Relaxed crystal structures

Hf4Zr3B2C4N2 (C2/m), no spin, relaxed in r2SCAN:
{"group": "C2/m", "cell": {"a": 9.274, "b": 9.287, "c": 6.641, "beta": 134.06}, "sites": [["Hf", "2a", 0, 0, 0], ["Hf", "2c", 0, 0, 0.5], ["Hf", "4e", 0.25, 0.25, 0], ["Zr", "2d", 0, 0.5, 0.5], ["Zr", "4f", 0.25, 0.25, 0.5], ["C", "4g", 0, 0.2407, 0], ["B", "4h", 0, 0.2494, 0.5], ["N", "4i", 0.2299, 0, 0.4639], ["C", "4i", 0.2396, 0, 0.9965]]}

Hf4Zr3C4N4 (C2/m), no spin, relaxed in r2SCAN:
{"group": "C2/m", "cell": {"a": 9.135, "b": 9.134, "c": 6.497, "beta": 134.53}, "sites": [["Hf", "2a", 0, 0, 0], ["Hf", "2c", 0, 0, 0.5], ["Hf", "4e", 0.25, 0.25, 0], ["Zr", "2d", 0, 0.5, 0.5], ["Zr", "4f", 0.25, 0.25, 0.5], ["C", "4g", 0, 0.2445, 0], ["N", "4h", 0, 0.2482, 0.5], ["N", "4i", 0.2351, 0, 0.4742], ["C", "4i", 0.2438, 0, 0.9981]]}

Hf4Zr3B2N6 (C2/m), no spin, relaxed in r2SCAN:
{"group": "C2/m", "cell": {"a": 9.219, "b": 9.231, "c": 6.517, "beta": 134.83}, "sites": [["Hf", "2a", 0, 0, 0], ["Hf", "2c", 0, 0, 0.5], ["Hf", "4e", 0.25, 0.25, 0], ["Zr", "2d", 0, 0.5, 0.5], ["Zr", "4f", 0.25, 0.25, 0.5], ["N", "4g", 0, 0.2367, 0], ["B", "4h", 0, 0.2493, 0.5], ["N", "4i", 0.2343, 0, 0.4722], ["N", "4i", 0.2355, 0, 0.9966]]}

Hf4Zr3N8 (C2/m), relaxed in LDA:
{"group": "C2/m", "cell": {"a": 8.937, "b": 8.939, "c": 6.314, "beta": 134.93}, "sites": [["Hf", "2a", 0, 0, 0], ["Hf", "2c", 0, 0, 0.5], ["Hf", "4e", 0.25, 0.25, 0], ["Zr", "2d", 0, 0.5, 0.5], ["Zr", "4f", 0.25, 0.25, 0.5], ["N", "4g", 0, 0.2411, 0], ["N", "4h", 0, 0.2476, 0.5], ["N", "4i", 0.2387, 0, 0.4815], ["N", "4i", 0.2395, 0, 0.9961]]}
